Ta4Mo3 (P6/mmm)

This crystal was modelled from Ta4V3 (P6/mmm; itself a constructed crystal) by replacing V by Mo.

r2SCAN: meta-GGA DFT (our DFT code), gave the structure
PBEsol: plane-wave DFT (our DFT code), relaxed for itself

Computing times, on virtual CPUs of a shared AMD EPYC server
Method | k-points | One run
r2SCAN (our DFT code) | 9×9×7 | 39 s on 1 CPU
PBEsol (our DFT code) | 9×9×7 | 24 s on 1 CPU
r2SCAN+SOC (our DFT code) | 9×9×7 | 93 s on 1 CPU
MS1 (VASP) | 9×9×7 | not given
HSE06 (our DFT code) | 7×7×6 | 37 s on 6 CPUs
One run is the wall time to compute the 7-atom cell from scratch, at fixed geometry with those k-points, plus any analysis of its bands, orbitals and charges, which differs between methods.

The resistivity is only the part that phonons cause in a perfect, ordered crystal, by the Boltzmann equation with harmonic phonons and no thermal expansion. In tests, half of 74 compounds measured 1.1 to 2 times r2SCAN's value, or 1.2 to 2.1 times PBEsol's, in part from their defects. A quarter measured more, carbides often several times as much, and a few about a third less than was computed. Spin-orbit coupling is left out, and can matter with Ta: in tests with Ta, W, Re, Ir and Pt, leaving it out put the resistivity 4 to 36% low. With a mean free path under about 3 nm a real metal's resistivity begins to saturate. That is left out, and may be why PBEsol puts titanium's and vanadium's about 25% high. Vanadium's is 60% high in r2SCAN, which makes its coupling too strong. The mean over directions is the inverse of the mean conductivity, and is near a polycrystal's value.

The crystal is hexagonal (P6/mmm). Its primitive cell in fractional coordinates:
a, b, c = 5.14, 5.14, 5.332 Å; α, β, γ = 90°, 90°, 120°
Mo 0.5 0 0.5
Mo 0.5 0.5 0.5
Mo 0 0.5 0.5
Ta 0.3333 0.6667 0
Ta 0.6667 0.3333 0
Ta 0 0 0.2431
Ta 0 0 0.7569

Method | Formation energy (eV/atom) | Volume per atom (Å³) | Resistivity from phonons at 300 K (mean over directions), in μΩ cm | Bulk modulus (GPa)
r2SCAN | −0.016 | 17.43 | 52.3 | n/a
PBEsol | −0.004 | 17.09 | 45.6 | 232

It has no band gap in r2SCAN, and the states at the Fermi level are mainly Ta d and Mo d. It has none in HSE06 either.

At 0 K, r2SCAN finds no imaginary vibration in a supercell of 56 atoms.